Relaxed surfaces of MnV2O6 (C2/m)

Miller indices refer to the conventional cell with roughly a = 9.3 Å, b = 3.5 Å, c = 6.8 Å, beta = 112.7°. A slab's termination, or an adsorbate's site, needn't be the most stable one. Unless it was free, the lattice is the bulk crystal's, which may come from another functional.

A (201) slab with O added as an adsorbate (Mn6O37V12, net moment 28 μB), relaxed in r2SCAN+U with the first 16 atoms held:
55
Lattice="7.0105 0 0 -1.7526 9.5697 0 0 0 24.0836" pbc="T T F"
O -0.004 3.059 6.056
O 3.497 3.06 6.057
O -0.007 7.845 7.239
O 3.5 7.846 7.238
O -0.006 0.346 7.45
O 3.498 0.344 7.452
V -0.006 2.529 7.534
V 3.499 2.531 7.535
O 1.747 1.931 7.777
O 5.252 1.93 7.772
V 3.5 9.397 7.85
V -0.006 9.396 7.851
Mn -0.007 6.055 8.239
Mn 3.499 6.058 8.243
O -0.01 4.022 8.511
O 3.498 4.024 8.511
O 5.257 6.398 9.25
O 1.743 6.457 9.232
O 0.001 9.16 9.515
O 3.493 9.158 9.515
O -0.005 1.873 9.99
O 3.496 1.904 10.177
O 1.751 3.989 10.528
V 0.003 3.406 10.608
O 5.239 3.931 10.686
V 3.477 3.448 10.762
Mn 1.76 9.545 10.787
Mn 5.249 9.566 10.77
V 1.744 6.14 10.948
O -0.001 5.62 11.009
O 3.497 5.631 11.001
V 5.254 6.142 10.989
O 1.753 7.669 11.591
O 5.254 7.691 11.565
O 1.753 0.383 12.057
O 5.276 0.409 12.063
O 0.117 3.105 12.297
O 3.327 3.285 12.501
O 1.78 5.522 13.103
O 5.264 5.576 13.087
Mn 1.742 3.626 13.564
V 1.77 0.201 13.709
V 5.271 0.205 13.723
Mn 5.67 3.657 13.684
O 0.016 7.661 13.79
O 3.517 7.674 13.81
V 1.766 7.075 14.043
V 5.27 7.074 14.045
O 1.758 9.244 14.123
O 5.284 9.272 14.132
O 1.82 1.791 14.266
O 5.243 1.751 14.328
O 0.382 3.955 14.751
O 1.763 6.584 15.529
O 5.277 6.551 15.525

A (201) slab with O2H added as an adsorbate (HMn6O38V12, net moment 29 μB), relaxed in r2SCAN+U with the first 16 atoms held:
57
Lattice="7.0105 0 0 -1.7526 9.5697 0 0 0 24.0836" pbc="T T F"
O -0.004 3.059 6.056
O 3.497 3.06 6.057
O -0.007 7.845 7.239
O 3.5 7.846 7.238
O -0.006 0.346 7.45
O 3.498 0.344 7.452
V -0.006 2.529 7.534
V 3.499 2.531 7.535
O 1.747 1.931 7.777
O 5.252 1.93 7.772
V 3.5 9.397 7.85
V -0.006 9.396 7.851
Mn -0.007 6.055 8.239
Mn 3.499 6.058 8.243
O -0.01 4.022 8.511
O 3.498 4.024 8.511
O 1.74 6.44 9.228
O 5.259 6.409 9.238
O 0 9.16 9.514
O 3.493 9.164 9.515
O -0.005 1.876 9.996
O 3.498 1.907 10.155
V -0.004 3.409 10.61
O 5.24 3.942 10.647
O 1.749 3.972 10.579
V 3.488 3.451 10.733
Mn 6.998 0.003 10.775
Mn 1.754 9.554 10.786
O -0.004 5.633 11.006
O 3.498 5.629 10.968
V 1.747 6.148 10.952
V 5.254 6.153 10.977
O 1.767 7.68 11.578
O 5.234 7.698 11.56
O 1.743 0.383 12.049
O 5.264 0.396 12.078
O 0.035 3.12 12.309
O 3.43 3.277 12.498
O 1.801 5.543 13.065
O 5.223 5.57 13.052
Mn 1.704 3.593 13.512
Mn 5.371 3.559 13.515
V 1.756 0.182 13.706
V 5.257 0.158 13.736
O 0.004 7.616 13.743
O 3.499 7.645 13.864
V 1.741 7.043 14.028
V 5.266 7.039 14.036
O 1.733 9.197 14.118
O 5.277 9.23 14.131
O 1.812 1.752 14.278
O 5.208 1.688 14.369
O 0.173 3.983 14.632
O 1.674 6.506 15.52
O 5.321 6.5 15.513
O 0.453 4.083 15.996
H 0.668 5.04 16.084

A (201) slab with OH added as an adsorbate (HMn6O37V12, net moment 29 μB), relaxed in r2SCAN+U with the first 16 atoms held:
56
Lattice="7.0105 0 0 -1.7526 9.5697 0 0 0 24.0836" pbc="T T F"
O -0.004 3.059 6.056
O 3.497 3.06 6.057
O -0.007 7.845 7.239
O 3.5 7.846 7.238
O -0.006 0.346 7.45
O 3.498 0.344 7.452
V -0.006 2.529 7.534
V 3.499 2.531 7.535
O 1.747 1.931 7.777
O 5.252 1.93 7.772
V 3.5 9.397 7.85
V -0.006 9.396 7.851
Mn -0.007 6.055 8.239
Mn 3.499 6.058 8.243
O -0.01 4.022 8.511
O 3.498 4.024 8.511
O 1.729 6.41 9.186
O 5.243 6.432 9.203
O -0.051 9.179 9.509
O 3.693 9.195 9.503
O 3.449 1.89 10.022
O -0.02 1.847 10.096
O 5.218 3.975 10.539
V -0.055 3.442 10.594
V 3.46 3.448 10.556
O 1.694 3.973 10.575
Mn 6.961 0.062 10.881
O 3.462 5.672 10.923
V 1.698 6.205 10.935
V 5.198 6.211 10.938
O -0.061 5.687 10.951
Mn 3.155 0.152 11.051
O 1.69 7.757 11.467
O 5.152 7.796 11.467
O 5.156 0.546 11.967
O 1.364 0.433 12.076
O 3.454 3.227 12.305
O -0.087 3.258 12.326
O 1.675 5.631 12.975
O 5.136 5.627 12.991
Mn 1.696 3.641 13.247
Mn 5.173 3.605 13.329
V 5.107 0.281 13.627
O -0.164 7.667 13.647
O 3.347 7.715 13.684
O 1.599 9.331 13.828
V 5.108 7.144 13.946
V 1.588 7.156 13.914
O 5.032 9.283 14.045
V 1.563 0.297 14.085
O 5.108 1.815 14.291
O 1.63 1.927 14.288
O 1.559 6.688 15.418
O 5.139 6.674 15.452
O -0.135 9.414 15.804
H -0.302 8.499 16.077

A (201) slab with OH added as an adsorbate (HMn6O37V12, net moment 29 μB), relaxed in r2SCAN+U with the first 16 atoms held:
56
Lattice="7.0105 0 0 -1.7526 9.5697 0 0 0 24.0836" pbc="T T F"
O -0.004 3.059 6.056
O 3.497 3.06 6.057
O -0.007 7.845 7.239
O 3.5 7.846 7.238
O -0.006 0.346 7.45
O 3.498 0.344 7.452
V -0.006 2.529 7.534
V 3.499 2.531 7.535
O 1.747 1.931 7.777
O 5.252 1.93 7.772
V 3.5 9.397 7.85
V -0.006 9.396 7.851
Mn -0.007 6.055 8.239
Mn 3.499 6.058 8.243
O -0.01 4.022 8.511
O 3.498 4.024 8.511
O 1.743 6.394 9.172
O 5.254 6.398 9.175
O -0.01 9.183 9.519
O 3.503 9.176 9.49
O 0.019 1.913 10.07
O 3.468 1.914 10.069
V -0.007 3.495 10.512
V 3.498 3.498 10.51
O 5.253 3.936 10.701
O 1.743 3.952 10.719
Mn 0.076 0.065 10.881
Mn 3.385 0.074 10.882
O -0.009 5.667 10.878
O 3.498 5.662 10.872
V 1.743 6.192 10.928
V 5.249 6.184 10.929
O 1.743 7.731 11.495
O 5.24 7.719 11.506
O 5.236 0.489 11.915
O 1.721 0.388 12.18
O -0.006 3.385 12.505
O 3.504 3.39 12.5
O 1.745 5.582 12.923
O 5.249 5.563 12.94
Mn 1.75 3.647 13.071
Mn 5.254 3.626 13.108
V 5.255 0.331 13.584
O 3.487 7.644 13.597
O -0.012 7.632 13.66
V 1.737 7.136 13.908
V 5.244 7.14 13.895
V 1.767 0.412 13.966
O 1.829 9.338 13.99
O 5.155 9.32 13.96
O 5.257 1.964 14.066
O 1.772 2.085 14.164
O 1.759 6.623 15.391
O 5.229 6.669 15.396
O -0.067 9.518 15.701
H -0.281 8.651 16.067

A (201) slab with O2H added as an adsorbate (HMn6O38V12, net moment 29 μB), relaxed in r2SCAN+U with the first 16 atoms held:
57
Lattice="7.0105 0 0 -1.7526 9.5697 0 0 0 24.0836" pbc="T T F"
O -0.004 3.059 6.056
O 3.497 3.06 6.057
O -0.007 7.845 7.239
O 3.5 7.846 7.238
O -0.006 0.346 7.45
O 3.498 0.344 7.452
V -0.006 2.529 7.534
V 3.499 2.531 7.535
O 1.747 1.931 7.777
O 5.252 1.93 7.772
V 3.5 9.397 7.85
V -0.006 9.396 7.851
Mn -0.007 6.055 8.239
Mn 3.499 6.058 8.243
O -0.01 4.022 8.511
O 3.498 4.024 8.511
O 1.745 6.428 9.227
O 5.254 6.414 9.232
O -0.005 9.17 9.517
O 3.498 9.169 9.51
O 0.006 1.878 10.024
O 3.489 1.879 10.02
V -0.009 3.422 10.598
V 3.499 3.421 10.597
O 5.251 3.945 10.578
O 1.745 3.958 10.591
Mn 0.017 0.013 10.824
Mn 3.478 0.012 10.825
O -0.003 5.632 10.989
O 3.498 5.632 10.984
V 1.75 6.154 10.955
V 5.255 6.154 10.971
O 1.748 7.688 11.568
O 5.252 7.694 11.559
O 5.25 0.439 12.05
O 1.755 0.385 12.143
O -0.012 3.169 12.34
O 3.5 3.167 12.338
O 5.251 5.549 13.054
O 1.757 5.553 13.092
Mn 1.744 3.53 13.312
Mn 5.248 3.521 13.341
V 5.258 0.2 13.714
O 3.496 7.635 13.747
V 1.75 0.21 13.837
O 0 7.624 13.767
V 1.747 7.066 13.997
V 5.251 7.054 14.009
O 1.774 9.231 14.123
O 5.229 9.231 14.094
O 5.253 1.746 14.336
O 1.75 1.792 14.348
O 5.249 6.543 15.496
O 1.724 6.643 15.539
O -0.157 9.417 16.155
H 0.917 7.876 16.371
O 0.404 8.522 16.94
